Relaxed point defects in Ti2Nb3P3O19 (P2/c)

Each is one defect in a periodic cell, named by the atoms that it adds and removes. Nearby atoms may have rearranged, and its site needn't be the most stable one. Unless it was free, the lattice is the bulk crystal's, which may come from another functional.

One interstitial Na atom (NaNb12O76P12Ti8, net moment 0.1 μB), relaxed in r2SCAN with the lattice free:
109
Lattice="-0.0427 7.9398 0.0056 -1.02 0.0115 8.9309 17.6711 11.8162 -0.0194" pbc="T T T"
Nb 2.27 2.916 0.243
Nb 2.269 6.893 0.206
P 11.176 7.835 0.266
O 5.505 8.813 0.331
P 11.09 11.794 0.259
O 5.484 4.917 0.376
O 2.521 4.993 0.51
O 2.514 8.958 0.488
O 7.21 7.014 0.816
O 10.012 6.997 0.798
O 9.959 10.928 0.833
O 7.119 11.04 0.838
O 16.93 12.629 1.031
O 16.888 16.586 1.01
O 14.265 12.788 1.27
O 14.257 16.754 1.266
O 11.684 8.697 1.425
O 11.631 12.663 1.409
O 3.844 2.963 1.478
O 3.816 6.941 1.507
O 0.879 3.084 1.744
O 0.867 7.036 1.729
Ti 4.139 5.029 1.778
Ti 4.153 8.977 1.786
Nb 8.628 6.769 2.205
P -0.292 7.891 2.246
O 8.532 8.978 2.237
Nb 8.534 10.752 2.227
O 8.604 12.942 2.2
P 17.352 15.727 2.198
Ti 13.009 12.896 2.678
O 16.215 14.87 2.726
Ti 13.04 16.883 2.676
O 16.219 18.876 2.758
O 5.571 8.724 3.014
O 13.351 10.787 2.954
O 13.323 14.739 2.96
O 5.444 4.786 3.108
O 2.832 5.005 3.173
O 2.919 8.992 3.206
O 0.269 0.836 3.395
O 0.144 4.815 3.394
O 7.166 6.885 3.544
O 10.036 7.032 3.593
O 7.121 11.019 3.613
O 9.96 10.969 3.615
O 14.62 12.831 3.996
O 14.623 16.807 3.983
P 6.123 7.831 4.142
O 11.707 12.693 4.127
O 11.822 8.713 4.15
P 5.997 11.859 4.238
Nb 14.873 10.767 4.311
Nb 14.842 14.725 4.305
Nb 1.681 5.14 4.556
Nb 1.772 9.082 4.633
P 10.687 7.869 4.697
P 10.571 11.857 4.704
O 4.954 7.135 4.818
O 1.972 3.081 4.908
O 1.956 7.017 4.906
O 4.893 11.003 4.854
O 6.885 8.682 5.179
O 9.6 8.777 5.295
O 6.628 12.733 5.332
O 9.445 12.725 5.284
O 16.393 15.026 5.519
O 16.378 19.006 5.524
O 13.748 10.87 5.736
O 13.738 14.851 5.744
O 3.257 5.099 5.936
O 11.119 11.008 5.871
O 11.133 14.922 5.86
O 3.213 9.015 5.985
O 0.394 0.986 6.169
O 0.362 4.941 6.18
Ti 3.419 3.275 6.254
Ti 3.53 7.037 6.254
Na 5.353 9.428 6.412
P -0.75 0.136 6.709
P -0.782 4.087 6.719
O 8.15 6.783 6.699
Nb 8.248 8.943 6.683
O 8.057 10.713 6.671
Nb 8.061 12.946 6.699
Ti 12.485 10.789 7.141
Ti 12.496 14.717 7.149
O 15.745 12.773 7.215
O 15.712 16.742 7.206
O 12.806 12.873 7.418
O 12.772 16.863 7.424
O 4.986 7.174 7.49
O 4.866 11.195 7.545
O 2.302 3.102 7.656
O 2.357 6.987 7.664
O -0.291 3.232 7.91
O -0.281 7.208 7.892
O 9.593 8.749 8.08
O 6.728 8.777 8.06
O 9.471 12.678 8.078
O 6.662 12.786 8.102
O 14.117 10.853 8.437
O 14.094 14.807 8.432
O 11.21 10.968 8.617
O 11.227 14.925 8.631
P 5.587 7.939 8.692
P 5.501 11.978 8.702
Nb 14.306 16.9 8.717
Nb 14.35 12.918 8.759
